Relaxed structures from a DFT study of one Al atom on free-standing pristine monolayer 1H-MoS2

They can include metastable forms and reference structures, such as a clean host or a free molecule. Learned potentials proposed many of the starting structures, and made any amorphous part.

A slab (AlMo27S54, net moment 1 μB), relaxed in r2SCAN+rVV10:
82
Lattice="14.2758 8.2421 0 -14.2758 8.2421 0 0 0 17" pbc="T T F"
S 1.589 0.918 6.072
S -6.351 3.666 6.059
S -3.179 3.653 6.068
S 0.005 3.653 6.068
S 3.177 3.666 6.059
S 6.353 3.668 6.059
S -11.11 6.421 6.068
S -7.935 6.413 6.054
S -4.76 6.407 6.054
S -1.587 6.4 6.059
S 1.585 6.407 6.054
S 4.761 6.412 6.054
S 7.936 6.42 6.068
S 11.108 6.414 6.103
S -9.513 9.161 6.059
S -6.342 9.16 6.054
S -3.173 9.152 6.059
S -0.001 9.152 6.059
S 3.169 9.16 6.054
S 6.339 9.162 6.059
S 9.512 9.16 6.072
S 12.689 9.152 6.103
S -4.748 11.906 6.068
S -1.587 11.901 6.072
S 1.574 11.906 6.068
S 4.749 11.91 6.059
S -0.006 14.655 6.103
Mo 0.024 1.836 7.634
Mo 3.183 1.838 7.62
Mo -7.937 4.584 7.61
Mo -4.765 4.582 7.614
Mo -1.587 4.573 7.618
Mo 1.591 4.582 7.614
Mo 4.763 4.583 7.61
Mo 7.935 4.582 7.618
Mo -12.675 7.346 7.634
Mo -9.512 7.33 7.614
Mo -6.346 7.326 7.608
Mo -3.174 7.319 7.61
Mo 0 7.32 7.61
Mo 3.172 7.326 7.608
Mo 6.338 7.33 7.614
Mo 9.5 7.346 7.634
Mo -7.925 10.076 7.61
Mo -4.759 10.067 7.614
Mo -1.587 10.06 7.62
Mo 1.585 10.067 7.614
Mo 4.751 10.076 7.61
Mo 7.919 10.081 7.62
Mo 11.078 10.077 7.634
Mo -3.164 12.798 7.634
Mo -0.01 12.797 7.634
Mo 3.166 12.824 7.618
Mo 12.689 7.326 7.66
S 1.614 0.932 9.191
S -1.587 0.957 9.201
S -6.356 3.674 9.168
S -3.185 3.677 9.175
S 0.011 3.677 9.175
S 3.183 3.674 9.168
S 6.346 3.664 9.166
S -11.086 6.414 9.175
S -7.929 6.412 9.165
S -4.762 6.412 9.165
S -1.587 6.408 9.166
S 1.588 6.412 9.165
S 4.755 6.412 9.165
S 7.912 6.414 9.175
S 11.067 6.39 9.201
S -3.177 9.143 9.168
S 0.003 9.143 9.168
S -9.503 9.162 9.168
S -6.345 9.155 9.165
S 3.172 9.155 9.165
S 6.329 9.162 9.168
S 9.488 9.174 9.191
S -4.765 11.888 9.175
S -1.587 11.872 9.191
S 1.592 11.888 9.175
S 4.756 11.906 9.166
S 0.035 14.632 9.201
Al 12.689 7.326 10.946

A slab (AlMo27S54, net moment 1 μB), relaxed in r2SCAN+rVV10:
82
Lattice="14.2758 8.2421 0 -14.2758 8.2421 0 0 0 17" pbc="T T F"
S -6.35 3.668 6.024
S -3.179 3.665 6.031
S -0.001 3.653 6.044
S 3.178 3.664 6.031
S 6.349 3.669 6.025
S -11.11 6.416 6.043
S -7.938 6.416 6.026
S -4.763 6.411 6.021
S -1.587 6.404 6.027
S 1.585 6.404 6.027
S 4.761 6.411 6.022
S 7.936 6.416 6.026
S 11.109 6.416 6.044
S -0.002 9.15 6.025
S -9.514 9.162 6.029
S -6.343 9.162 6.022
S -3.174 9.155 6.022
S 3.172 9.155 6.022
S 6.341 9.161 6.022
S 9.511 9.161 6.03
S -4.753 11.908 6.028
S -1.583 11.9 6.03
S 1.581 11.899 6.028
S 4.751 11.908 6.026
S -1.587 0.919 6.06
S 1.584 0.92 6.061
S -0.003 14.651 6.064
Mo -0.004 1.844 7.613
Mo -7.936 4.583 7.579
Mo -4.766 4.585 7.58
Mo -1.59 4.58 7.59
Mo 1.589 4.578 7.59
Mo 4.764 4.585 7.581
Mo 7.933 4.584 7.58
Mo -12.678 7.325 7.61
Mo -9.515 7.333 7.588
Mo -6.347 7.329 7.577
Mo -3.176 7.324 7.577
Mo -0.002 7.321 7.58
Mo 3.174 7.324 7.577
Mo 6.345 7.329 7.577
Mo 9.513 7.331 7.589
Mo 12.675 7.327 7.611
Mo -11.08 10.085 7.589
Mo -7.925 10.078 7.581
Mo -4.758 10.074 7.577
Mo -1.589 10.065 7.581
Mo 1.586 10.065 7.58
Mo 4.756 10.074 7.576
Mo 7.923 10.078 7.58
Mo 11.079 10.084 7.588
Mo -3.167 12.816 7.589
Mo 0 12.791 7.59
Mo 3.165 12.814 7.587
S -6.353 3.669 9.133
S -3.19 3.678 9.14
S 3.189 3.677 9.141
S 6.351 3.67 9.135
S -7.929 6.414 9.135
S -4.764 6.415 9.133
S -1.59 6.415 9.136
S 1.588 6.415 9.135
S 4.761 6.415 9.133
S 7.926 6.413 9.136
S -0.002 9.148 9.134
S -9.496 9.164 9.142
S -6.339 9.159 9.132
S -3.177 9.153 9.133
S 3.175 9.153 9.132
S 6.337 9.16 9.132
S 9.494 9.164 9.141
S -4.76 11.901 9.135
S -1.59 11.883 9.142
S 1.589 11.883 9.142
S 4.758 11.901 9.133
S -1.606 0.929 9.167
S 1.603 0.93 9.164
S -0.001 3.682 9.155
S -11.086 6.401 9.151
S 11.085 6.402 9.153
S -0.002 14.629 9.159
Al 0.006 16.463 10.979

A slab (AlMo27S54, net moment 1 μB), relaxed in r2SCAN+rVV10:
82
Lattice="14.2758 8.2421 0 -14.2758 8.2421 0 0 0 17" pbc="T T F"
S -0.003 3.902 6.839
S 3.376 14.532 6.839
S -6.301 3.64 6.941
S 6.302 3.639 6.943
S 10.898 6.292 6.85
S -7.853 6.373 6.936
S -4.731 6.409 6.937
S 4.728 6.412 6.936
S 7.852 6.378 6.937
S -1.592 6.503 6.933
S 1.592 6.498 6.936
S -6.36 9.132 6.936
S 6.354 9.134 6.936
S 9.502 9.14 6.945
S -3.19 9.179 6.935
S 0.001 9.209 6.941
S 3.185 9.184 6.937
S -4.827 11.854 6.937
S -1.61 11.902 6.945
S 4.835 11.855 6.933
S 1.603 0.927 6.986
S -3.147 3.683 6.951
S 3.149 3.681 6.95
S -9.514 9.13 6.95
S 12.659 9.148 6.988
S 1.616 11.918 6.95
S -0.025 14.63 6.987
Al 0.04 0.025 8.505
Mo 3.193 1.844 8.5
Mo -0.019 2.288 8.501
Mo -7.873 4.546 8.499
Mo 7.877 4.549 8.499
Mo -4.727 4.582 8.499
Mo 4.729 4.586 8.499
Mo -1.568 4.698 8.499
Mo 1.566 4.688 8.5
Mo 12.303 7.102 8.5
Mo -9.434 7.256 8.5
Mo -6.309 7.308 8.499
Mo 6.306 7.311 8.499
Mo 9.43 7.28 8.499
Mo -3.175 7.366 8.499
Mo 0 7.395 8.499
Mo 3.174 7.367 8.499
Mo -7.94 10.046 8.499
Mo -4.792 10.048 8.499
Mo 7.935 10.049 8.499
Mo -1.606 10.09 8.499
Mo 1.604 10.1 8.499
Mo 4.792 10.053 8.499
Mo 11.077 10.082 8.5
Mo -3.258 12.769 8.499
Mo -0.006 12.794 8.5
Mo 3.284 12.778 8.499
Mo 1.97 15.325 8.501
S 1.605 0.928 10.018
S -3.147 3.684 10.048
S 3.15 3.682 10.049
S -9.512 9.13 10.049
S 12.656 9.148 10.015
S 1.616 11.918 10.048
S -0.026 14.628 10.015
S -6.301 3.64 10.057
S 6.303 3.639 10.056
S 10.897 6.292 10.149
S -7.853 6.373 10.063
S -4.731 6.409 10.06
S 4.728 6.412 10.062
S 7.852 6.378 10.061
S -1.593 6.504 10.065
S 1.592 6.499 10.063
S -6.359 9.132 10.061
S 6.354 9.133 10.062
S 9.502 9.14 10.053
S -3.19 9.179 10.062
S 0.001 9.209 10.057
S 3.185 9.184 10.06
S -4.827 11.853 10.061
S -1.611 11.901 10.053
S 4.835 11.854 10.065
S -0.003 3.904 10.161
S 3.378 14.531 10.161

A slab (AlMo27S54, net moment 1 μB), relaxed in r2SCAN+rVV10:
82
Lattice="14.2758 8.2421 0 -14.2758 8.2421 0 0 0 17" pbc="T T F"
S 0.28 14.553 6.849
S -6.28 3.627 6.948
S 0.026 3.697 6.94
S 3.155 3.651 6.939
S -3.126 3.867 6.864
S 7.652 6.253 6.851
S 10.817 6.299 6.906
S -10.942 6.362 6.919
S -7.846 6.371 6.934
S 1.571 6.429 6.935
S 4.668 6.376 6.934
S -4.722 6.458 6.939
S -1.549 6.495 6.934
S -9.484 9.108 6.938
S -6.335 9.138 6.935
S 3.205 9.147 6.939
S 6.373 9.131 6.948
S -12.596 9.158 6.938
S -3.147 9.2 6.943
S 0.024 9.206 6.942
S -8.018 11.816 6.928
S 1.686 11.867 6.933
S 4.836 11.872 6.941
S -1.561 1.012 6.953
S 9.616 9.085 6.999
S -4.831 11.862 6.95
S -1.562 11.971 6.964
Mo 0.116 1.874 8.5
Mo -3.09 2.209 8.5
Mo -7.855 4.548 8.5
Mo 4.712 4.543 8.5
Mo -4.715 4.636 8.5
Mo 1.587 4.603 8.5
Mo -1.554 4.683 8.5
Mo 9.082 7.034 8.5
Mo -12.439 7.312 8.5
Mo -9.413 7.276 8.5
Mo -6.305 7.327 8.5
Mo 3.14 7.321 8.5
Mo 6.231 7.273 8.5
Mo -3.138 7.377 8.5
Mo 0.02 7.38 8.5
Mo 11.298 7.994 8.5
Mo -7.937 10.019 8.5
Mo 4.8 10.047 8.5
Mo 7.967 10.039 8.5
Mo -11.055 10.061 8.5
Mo -4.771 10.056 8.5
Mo -1.563 10.121 8.5
Mo 1.641 10.07 8.5
Mo -6.492 12.732 8.5
Mo -3.249 12.776 8.5
Mo 0.132 12.759 8.5
Mo 3.27 12.792 8.5
Al -0.688 15.639 8.5
S -1.561 1.012 10.048
S 9.616 9.085 10.001
S -1.562 11.971 10.036
S -6.28 3.627 10.053
S 0.026 3.697 10.06
S 3.155 3.651 10.062
S -3.126 3.867 10.137
S 7.652 6.253 10.149
S 10.818 6.299 10.094
S -10.942 6.362 10.082
S -7.846 6.371 10.066
S 1.571 6.429 10.065
S 4.668 6.377 10.067
S -4.722 6.458 10.061
S -1.549 6.495 10.066
S -9.484 9.108 10.063
S -6.335 9.138 10.065
S 3.205 9.147 10.061
S 6.373 9.131 10.053
S -12.596 9.158 10.062
S -3.147 9.2 10.057
S 0.024 9.206 10.058
S -8.018 11.816 10.073
S -4.831 11.862 10.05
S 1.686 11.867 10.067
S 4.836 11.872 10.059
S 0.28 14.553 10.151

A slab (AlMo27S54, net moment 1 μB), relaxed in r2SCAN+rVV10:
82
Lattice="14.2758 8.2421 0 -14.2758 8.2421 0 0 0 17" pbc="T T F"
S -6.349 3.664 5.731
S -3.177 3.678 5.694
S 0.002 3.678 5.694
S 3.174 3.665 5.73
S -7.929 6.409 5.738
S -4.76 6.406 5.743
S -1.587 6.412 5.742
S 1.586 6.406 5.742
S 4.754 6.409 5.738
S 7.933 6.403 5.733
S -12.666 9.148 5.676
S 9.491 9.148 5.676
S -9.505 9.153 5.729
S -6.337 9.156 5.748
S 3.162 9.156 5.748
S 6.33 9.154 5.729
S 12.688 9.156 5.694
S -7.926 11.902 5.739
S -4.749 11.906 5.748
S 1.574 11.906 5.748
S 4.751 11.902 5.739
S 3.167 14.646 5.733
S -3.14 14.655 5.725
S -0.035 14.655 5.726
S -3.171 9.157 5.752
S -0.004 9.157 5.752
S -1.587 11.905 5.753
Mo 0.021 1.814 7.201
Mo 11.08 10.056 7.202
Mo -4.755 4.564 7.285
Mo -1.587 4.556 7.271
Mo 1.58 4.564 7.284
Mo 4.76 4.576 7.291
Mo -9.521 7.325 7.288
Mo -6.344 7.32 7.301
Mo -3.174 7.318 7.302
Mo -0.001 7.318 7.302
Mo 3.169 7.32 7.301
Mo 6.346 7.325 7.288
Mo 9.537 7.336 7.27
Mo 12.687 7.374 7.279
Mo -11.106 10.065 7.271
Mo -7.93 10.071 7.296
Mo -4.755 10.075 7.307
Mo -1.587 10.073 7.31
Mo 1.58 10.075 7.307
Mo 4.755 10.071 7.296
Mo 7.931 10.065 7.271
Mo -6.341 12.821 7.296
Mo -3.166 12.834 7.304
Mo -0.009 12.834 7.304
Mo 3.166 12.821 7.296
Mo 6.341 12.818 7.292
Mo 1.564 15.578 7.271
S 1.55 0.914 8.817
S -3.147 3.602 8.836
S -0.028 3.603 8.835
S 3.169 3.649 8.838
S -11.123 6.421 8.838
S -7.939 6.406 8.85
S -1.587 6.384 8.845
S 4.764 6.406 8.85
S 7.948 6.42 8.838
S 11.121 6.461 8.84
S -9.529 9.156 8.843
S 6.354 9.155 8.843
S 9.551 9.155 8.817
S 7.932 11.891 8.838
S -0.021 14.703 8.839
S 6.345 3.663 8.851
S -4.757 6.39 8.853
S 1.582 6.39 8.853
S -6.347 9.154 8.858
S -3.173 9.15 8.863
S -0.001 9.15 8.863
S 3.172 9.154 8.858
S -4.756 11.916 8.859
S -1.587 11.913 8.865
S 1.581 11.916 8.859
S 4.756 11.905 8.851
Al -1.588 1.388 9.384
S 12.691 8.984 11.324

A slab (AlMo27S54, net moment 1 μB), relaxed in r2SCAN+rVV10:
82
Lattice="14.2758 8.2421 0 -14.2758 8.2421 0 0 0 17" pbc="T T F"
S -0.002 3.95 6.556
S -3.203 3.621 6.799
S 3.2 3.622 6.798
S -7.943 6.411 6.813
S -4.763 6.415 6.79
S 4.761 6.415 6.79
S 7.94 6.412 6.813
S -1.613 6.488 6.751
S 1.611 6.488 6.751
S -12.577 9.047 6.811
S 12.575 9.047 6.812
S -9.514 9.148 6.837
S 9.512 9.148 6.838
S -6.335 9.158 6.797
S -3.168 9.192 6.804
S -0.001 9.204 6.806
S 3.166 9.192 6.804
S 6.333 9.158 6.797
S -7.922 11.907 6.796
S -4.749 11.918 6.822
S 4.746 11.918 6.822
S 7.92 11.907 6.797
S -1.569 11.937 6.862
S 1.567 11.937 6.862
S -3.139 14.655 6.905
S 3.136 14.655 6.904
S -0.002 14.685 6.977
Mo 0 1.996 7.797
Mo -4.763 4.58 8.346
Mo -1.607 4.641 8.266
Mo 1.605 4.641 8.266
Mo 4.76 4.58 8.345
Mo -3.176 7.35 8.343
Mo 3.174 7.35 8.343
Mo -0.001 7.352 8.327
Mo -7.927 4.58 8.368
Mo 7.924 4.58 8.368
Mo -9.496 7.316 8.403
Mo -6.34 7.325 8.355
Mo 6.337 7.325 8.355
Mo 9.493 7.316 8.403
Mo -11.08 10.048 8.419
Mo 11.078 10.047 8.421
Mo -7.908 10.076 8.357
Mo -4.758 10.076 8.364
Mo -1.587 10.083 8.384
Mo 1.585 10.083 8.384
Mo 4.756 10.076 8.364
Mo 7.905 10.076 8.358
Mo -3.184 12.803 8.415
Mo 3.182 12.803 8.415
Mo -12.667 7.312 8.54
Mo 12.664 7.312 8.541
Mo -0.001 12.817 8.461
S -0.001 3.587 9.672
S -6.337 3.667 9.915
S -3.152 3.701 9.882
S 3.15 3.701 9.881
S 6.335 3.667 9.915
S -7.897 6.402 9.935
S -4.75 6.412 9.902
S -1.583 6.414 9.875
S 1.581 6.414 9.875
S 4.747 6.411 9.902
S 7.895 6.401 9.935
S -0.001 9.143 9.924
S -9.434 9.165 9.934
S -6.332 9.151 9.916
S -3.179 9.154 9.923
S 3.177 9.154 9.923
S 6.33 9.151 9.916
S 9.431 9.165 9.935
S -4.791 11.885 9.94
S 4.788 11.885 9.94
S -1.605 11.875 9.98
S 1.602 11.875 9.98
S -3.25 14.585 9.995
S 3.247 14.586 9.995
S -0.001 14.61 10.064
Al -0.004 1.313 10.165
S -12.235 8.963 10.441
S 12.23 8.961 10.444

A slab (AlMo27S54, net moment 1 μB), relaxed in r2SCAN+rVV10:
82
Lattice="14.2758 8.2421 0 -14.2758 8.2421 0 0 0 17" pbc="T T F"
S 0.02 3.917 5.947
S 12.456 8.98 5.889
S -3.271 3.699 6.093
S -1.625 6.485 6.141
S 3.214 3.685 6.173
S 6.341 3.667 6.225
S -7.968 6.414 6.231
S -4.8 6.433 6.184
S 4.758 6.422 6.231
S 7.893 6.408 6.213
S 1.617 6.464 6.195
S -9.476 9.129 6.156
S -6.343 9.154 6.204
S -3.191 9.174 6.199
S -0.001 9.17 6.211
S 3.171 9.173 6.233
S 6.308 9.163 6.229
S 9.427 9.154 6.156
S -4.788 11.889 6.21
S -1.6 11.884 6.202
S 1.592 11.896 6.229
S 4.73 11.912 6.237
S 7.867 11.908 6.199
S -3.253 14.577 6.157
S 0.021 14.613 6.178
S 3.146 14.666 6.228
S 1.441 1.012 6.56
Al -0.542 2.101 7.056
Mo -3.219 1.86 7.624
Mo -1.671 4.615 7.622
Mo -1.63 15.484 7.646
Mo -4.798 4.586 7.72
Mo 1.624 4.613 7.708
Mo -3.197 7.339 7.738
Mo -0.012 7.322 7.741
Mo 9.5 7.328 7.735
Mo -10.972 10.118 7.733
Mo 4.756 4.584 7.779
Mo 7.923 4.58 7.775
Mo -6.361 7.331 7.765
Mo 3.171 7.344 7.785
Mo 6.333 7.335 7.788
Mo -9.546 7.352 7.785
Mo -7.916 10.063 7.761
Mo -4.77 10.068 7.77
Mo -1.603 10.065 7.764
Mo 1.579 10.072 7.786
Mo 4.744 10.084 7.799
Mo 7.905 10.078 7.762
Mo -3.197 12.798 7.755
Mo -0.017 12.798 7.763
Mo 3.156 12.83 7.796
Mo 6.317 12.826 7.783
Mo 1.569 15.501 7.812
S -1.368 0.916 9.044
Mo 1.134 1.587 9.134
S -3.181 3.651 9.22
S -0.02 3.669 9.167
S -6.35 3.671 9.315
S -7.948 6.423 9.33
S -4.77 6.4 9.299
S -1.615 6.373 9.261
S 1.571 6.403 9.303
S 4.752 6.41 9.345
S 7.938 6.422 9.324
S 11.098 6.417 9.275
S -3.184 9.144 9.32
S -0.021 9.135 9.319
S -9.511 9.173 9.339
S -6.346 9.15 9.33
S 6.346 9.167 9.345
S 9.564 9.181 9.268
S -7.93 11.899 9.328
S -4.769 11.9 9.329
S -1.608 11.892 9.321
S 1.563 11.902 9.341
S -0.056 14.646 9.301
S 3.139 3.643 9.353
S -11.127 6.441 9.369
S 3.159 9.162 9.353
S 4.744 11.918 9.355
S 1.573 0.949 11.111

A slab (AlMo27S54, net moment 1 μB), relaxed in r2SCAN+rVV10:
82
Lattice="14.2758 8.2421 0 -14.2758 8.2421 0 0 0 17" pbc="T T F"
S 0.056 4.162 6.554
S 12.295 8.863 6.565
Al -0.443 2.095 6.835
S -3.21 3.684 6.938
S -4.777 6.44 7.021
S -1.608 6.51 7.006
S 9.421 9.125 7.007
S 7.895 11.905 7.022
S 3.193 3.624 7.12
S -11.1 6.412 7.128
S -7.945 6.418 7.078
S 4.757 6.401 7.087
S 7.905 6.385 7.067
S 1.634 6.481 7.066
S 6.312 9.141 7.062
S -9.517 9.152 7.127
S -6.346 9.164 7.079
S -3.175 9.194 7.062
S 0.009 9.193 7.066
S 3.173 9.174 7.086
S -7.936 11.896 7.099
S -4.772 11.897 7.086
S -1.579 11.911 7.088
S 1.591 11.913 7.1
S 4.751 11.902 7.079
S -3.208 14.577 7.069
S 0.042 14.652 7.122
S 1.521 0.952 7.328
Mo -4.762 4.58 8.54
Mo -1.587 4.606 8.46
Mo 11.078 10.061 8.462
Mo -7.924 4.574 8.618
Mo 1.573 4.613 8.58
Mo -6.338 7.321 8.618
Mo -3.183 7.344 8.587
Mo 3.186 7.346 8.644
Mo 6.342 7.321 8.634
Mo 9.496 7.312 8.6
Mo 12.655 7.318 8.584
Mo 0.001 7.351 8.599
Mo -4.758 10.071 8.638
Mo -1.584 10.078 8.634
Mo 1.587 10.079 8.647
Mo 4.761 10.073 8.638
Mo 7.91 10.073 8.587
Mo -6.35 12.816 8.647
Mo -3.184 12.799 8.645
Mo 4.76 4.58 8.656
Mo -9.496 7.313 8.675
Mo -11.041 10.058 8.736
Mo -7.91 10.064 8.659
Mo -0.001 12.817 8.658
Mo 3.19 12.806 8.659
Mo 1.628 15.52 8.737
Mo 0.142 1.748 9.203
S -3.145 3.647 10.024
S -6.309 3.662 10.14
S -4.741 6.379 10.14
S -1.602 6.379 10.097
S 9.536 9.187 10.098
S 3.149 3.709 10.202
S -0.041 3.816 10.19
S -7.892 6.387 10.196
S 1.579 6.418 10.164
S 4.764 6.417 10.205
S 7.936 6.419 10.189
S 11.092 6.411 10.166
S -6.319 9.136 10.198
S -3.168 9.141 10.18
S -0.005 9.148 10.188
S 12.536 9.116 10.192
S 3.177 9.167 10.205
S 6.361 9.161 10.18
S -7.927 11.906 10.212
S -4.765 11.895 10.205
S -1.591 11.895 10.206
S 1.588 11.899 10.213
S 4.79 11.893 10.198
S -0.051 14.647 10.206
S -9.437 9.141 10.251
S 3.226 14.591 10.251
S -12.441 9.016 10.446

A slab (AlMo27S54, net moment 1 μB), relaxed in r2SCAN+rVV10:
82
Lattice="14.2758 8.2421 0 -14.2758 8.2421 0 0 0 17" pbc="T T F"
S -0.021 14.499 5.674
Al -0.013 15.13 7.619
S -3.186 3.653 8.15
S 3.153 3.653 8.15
S -4.775 6.417 8.145
S -1.602 6.413 8.139
S 1.57 6.413 8.139
S 4.743 6.417 8.145
S -3.185 9.179 8.144
S -0.016 9.176 8.138
S 3.152 9.179 8.144
S -0.016 3.646 8.158
S 6.335 3.669 8.153
S -7.958 6.418 8.159
S 7.925 6.418 8.159
S -12.733 9.107 8.168
S 12.7 9.107 8.168
S -9.536 9.154 8.165
S -6.359 9.168 8.152
S 6.327 9.168 8.152
S 9.503 9.154 8.165
S -4.756 11.925 8.165
S 4.724 11.925 8.165
S 7.908 11.911 8.153
S -1.583 11.966 8.164
S 1.55 11.966 8.164
S -3.154 14.66 8.186
S 3.121 14.66 8.185
Mo -0.016 1.818 9.731
Mo 3.151 1.827 9.718
Mo -7.949 4.588 9.714
Mo -4.773 4.583 9.702
Mo -1.603 4.581 9.701
Mo 1.57 4.581 9.701
Mo 4.741 4.583 9.702
Mo 7.917 4.588 9.714
Mo -9.535 7.328 9.731
Mo -6.359 7.334 9.706
Mo -3.184 7.338 9.696
Mo -0.016 7.336 9.693
Mo 3.151 7.337 9.696
Mo 6.326 7.334 9.706
Mo 9.502 7.328 9.731
Mo -7.945 10.081 9.711
Mo -4.769 10.084 9.707
Mo -1.595 10.097 9.699
Mo 1.562 10.097 9.699
Mo 4.737 10.084 9.707
Mo 7.912 10.08 9.711
Mo 11.092 10.069 9.718
Mo -3.168 12.841 9.733
Mo 3.135 12.841 9.733
Mo -0.016 12.879 9.724
Mo 12.651 7.318 9.801
Mo 1.592 15.56 9.801
S -0.016 9.168 11.249
S -1.606 0.94 11.308
S 1.573 0.94 11.308
S -6.358 3.672 11.265
S -3.189 3.669 11.26
S -0.016 3.674 11.261
S 3.156 3.669 11.26
S 6.325 3.672 11.265
S -11.095 6.41 11.326
S -7.933 6.416 11.273
S -4.766 6.419 11.255
S -1.6 6.42 11.251
S 1.567 6.42 11.251
S 4.733 6.419 11.255
S 7.901 6.416 11.273
S 11.062 6.411 11.326
S -9.53 9.169 11.272
S -6.355 9.165 11.264
S -3.177 9.169 11.255
S 3.145 9.169 11.255
S 6.322 9.165 11.264
S 9.498 9.169 11.272
S -4.771 11.909 11.27
S -1.569 11.918 11.278
S 1.537 11.918 11.277
S 4.739 11.908 11.27
S -0.016 14.661 11.309

A slab (AlMo27S54, net moment 1 μB), relaxed in r2SCAN+rVV10:
82
Lattice="14.2758 8.2421 0 -14.2758 8.2421 0 0 0 17" pbc="T T F"
S -1.584 0.913 6.103
S 1.579 0.913 6.102
S -3.179 3.661 6.072
S -0.002 3.652 6.102
S 3.175 3.66 6.071
S -7.941 6.41 6.06
S -4.766 6.408 6.06
S -1.594 6.395 6.068
S 1.59 6.395 6.068
S 4.762 6.408 6.059
S 7.938 6.41 6.059
S -3.175 9.149 6.055
S -0.002 9.143 6.059
S 3.171 9.149 6.055
S -9.525 9.163 6.068
S -6.35 9.155 6.055
S 6.346 9.155 6.055
S 9.521 9.163 6.068
S -7.928 11.904 6.059
S -4.757 11.902 6.055
S -1.588 11.894 6.06
S 1.584 11.894 6.06
S 4.753 11.902 6.055
S 7.924 11.904 6.06
S -3.163 14.647 6.068
S -0.002 14.642 6.072
S 3.159 14.648 6.068
Mo -3.19 1.846 7.634
Mo 3.186 1.846 7.634
Mo -4.772 4.581 7.62
Mo -1.613 4.577 7.634
Mo 1.609 4.577 7.634
Mo 4.768 4.581 7.62
Mo -9.524 7.324 7.619
Mo -6.352 7.326 7.611
Mo -3.18 7.324 7.615
Mo -0.002 7.315 7.619
Mo 3.176 7.324 7.615
Mo 6.348 7.326 7.611
Mo 9.521 7.324 7.619
Mo -7.928 10.072 7.615
Mo -4.761 10.069 7.609
Mo -1.589 10.062 7.611
Mo 1.585 10.062 7.611
Mo 4.757 10.069 7.609
Mo 7.923 10.072 7.615
Mo -6.34 12.818 7.611
Mo -3.174 12.809 7.615
Mo -0.002 12.802 7.62
Mo 3.17 12.809 7.615
Mo 6.336 12.818 7.611
Mo -1.579 15.54 7.634
Mo 1.575 15.54 7.634
Mo -0.002 1.826 7.658
S -3.203 3.674 9.191
S -0.002 3.698 9.2
S 3.199 3.674 9.191
S -7.935 6.407 9.167
S -4.771 6.416 9.169
S -1.599 6.419 9.175
S 1.596 6.419 9.175
S 4.767 6.416 9.169
S 7.931 6.407 9.167
S -12.657 9.133 9.2
S 12.652 9.132 9.2
S -9.502 9.156 9.175
S -6.344 9.155 9.166
S -3.177 9.154 9.166
S -0.002 9.15 9.167
S 3.173 9.154 9.166
S 6.34 9.154 9.166
S 9.498 9.156 9.175
S -7.918 11.904 9.169
S -4.761 11.897 9.166
S -1.592 11.885 9.169
S 1.588 11.885 9.169
S 4.756 11.897 9.166
S 7.914 11.904 9.169
S -3.18 14.631 9.176
S -0.002 14.615 9.191
S 3.176 14.631 9.175
Al -0.002 1.827 10.945
